Relaxed surfaces of KLiTe (P4/nmm)

Miller indices refer to the conventional cell with roughly a = 4.8 Å, c = 7.7 Å. A slab's termination, or an adsorbate's site, needn't be the most stable one. Unless it was free, the lattice is the bulk crystal's, which may come from another functional.

A (101) slab (8 K, 8 Li and 8 Te atoms), relaxed in r2SCAN:
24
Lattice="4.8371 0 0 0 9.1011 0 0 0 31.2547" pbc="T T F"
K 1.209 1.578 7.994
Li 1.209 7.042 8.681
Te 3.628 8.476 9.127
Te 1.209 4.535 9.703
Li 3.628 5.8 10.349
K 3.628 2.417 11.228
K 1.209 8.057 11.892
Li 1.209 4.602 12.539
Te 3.628 5.902 13.343
Te 1.209 2.005 13.795
Li 3.628 3.324 14.603
K 3.628 8.934 15.298
K 1.209 5.515 15.956
Li 1.209 2.024 16.652
Te 3.628 3.343 17.46
Te 1.209 8.547 17.912
Li 3.628 0.746 18.716
K 3.628 6.392 19.363
K 1.209 2.931 20.027
Li 1.209 8.649 20.906
Te 3.628 0.813 21.552
Te 1.209 5.973 22.128
Li 3.628 7.407 22.574
K 3.628 3.77 23.26

A (111) slab (10 K, 10 Li and 10 Te atoms), relaxed in r2SCAN:
30
Lattice="6.8407 0 0 3.4203 8.4339 0 0 0 29.9478" pbc="T T F"
K 3.42 0.304 7.948
Te 3.42 7.826 7.977
Li 4.836 5.777 8.945
Li 8.845 5.777 8.945
K 6.841 2.578 9.246
Te 3.42 3.51 9.648
Te 6.841 6.282 10.799
K 3.42 7.432 11.468
Li 1.734 4.247 11.835
Li 5.107 4.247 11.835
K 3.42 1.17 12.3
Te 6.841 2.205 12.82
Te 3.42 5.006 14.051
K 6.841 5.902 14.402
Li 1.731 2.885 14.974
Li 5.11 2.885 14.974
K 3.42 8.303 15.546
Te 3.42 0.765 15.897
Te 6.841 3.566 17.128
K 3.42 4.601 17.648
Li 1.734 1.524 18.113
Li 5.107 1.524 18.113
K 6.841 6.773 18.48
Te 3.42 7.923 19.149
Te 3.42 2.261 20.3
K 6.841 3.193 20.702
Li 5.425 8.428 21.003
Li 8.256 8.428 21.003
K 3.42 5.467 22
Te 6.841 6.379 21.971

A (100) slab (6 K, 6 Li and 6 Te atoms), relaxed in r2SCAN:
18
Lattice="4.8371 0 0 0 7.7092 0 0 0 27.6527" pbc="T T F"
K 1.209 5.165 7.759
Te 1.209 1.659 7.869
Li 3.628 0.515 8.016
Te 3.628 6.246 10.103
Li 1.209 0.117 10.175
K 3.628 2.723 10.306
Li 3.628 0.031 12.6
K 1.209 5.171 12.565
Te 1.209 1.553 12.676
Te 3.628 6.156 14.977
K 3.628 2.538 15.088
Li 1.209 7.679 15.053
K 1.209 4.987 17.347
Te 1.209 1.463 17.55
Li 3.628 7.592 17.477
Li 1.209 7.194 19.636
Te 3.628 6.05 19.784
K 3.628 2.545 19.894

A (110) slab (10 K, 10 Li and 10 Te atoms), relaxed in r2SCAN:
30
Lattice="6.8407 0 0 0 7.7092 0 0 0 32.6617" pbc="T T F"
Li 5.131 0 8.24
Te 6.769 1.58 9.484
K 3.324 2.609 9.517
K 0.096 5.1 9.517
Te 3.492 6.13 9.484
Li 1.71 0 11.149
Li 5.131 0 11.244
Te 3.395 1.536 12.911
K 6.817 2.58 12.913
K 3.444 5.13 12.913
Te 0.025 6.174 12.911
Li 1.71 0 14.619
Li 5.131 0 14.621
Te 6.832 1.534 16.331
K 3.411 2.582 16.331
K 0.009 5.127 16.331
Te 3.429 6.175 16.331
Li 1.71 0 18.043
Li 5.131 0 18.04
K 6.817 2.58 19.749
K 3.444 5.13 19.749
Te 3.395 1.536 19.751
Te 0.025 6.174 19.751
Li 5.131 0 21.418
Li 1.71 0 21.512
K 3.324 2.609 23.145
K 0.096 5.1 23.145
Te 6.769 1.58 23.178
Te 3.492 6.13 23.178
Li 5.131 0 24.421

A (113) slab (10 K, 10 Li and 10 Te atoms), relaxed in r2SCAN:
30
Lattice="6.8407 0 0 3.4203 12.8344 0 0 0 25.8502" pbc="T T F"
K 3.42 11.674 7.903
Te 6.841 12.32 8.609
Li 2.028 1.787 9.097
Li 4.813 1.787 9.097
Te 3.42 4.071 9.229
K 6.841 4.724 9.73
K 6.841 9.076 9.82
Te 3.42 9.707 10.696
Te 6.841 1.373 10.925
Li 5.154 11.94 10.924
Li 8.528 11.94 10.924
K 3.42 6.371 11.792
K 3.42 2.085 12.157
Te 6.841 6.968 12.644
Li 5.106 9.261 12.925
Li 8.576 9.261 12.925
Te 6.841 11.555 13.206
K 6.841 3.604 13.693
K 3.42 12.152 14.059
Te 3.42 4.316 14.925
Li 5.154 6.583 14.926
Li 8.528 6.583 14.926
Te 3.42 8.816 15.154
K 6.841 9.447 16.03
K 3.42 0.965 16.12
Te 6.841 1.617 16.622
Li 1.393 3.902 16.753
Li 5.448 3.902 16.753
Te 6.841 6.203 17.241
K 3.42 6.849 17.947
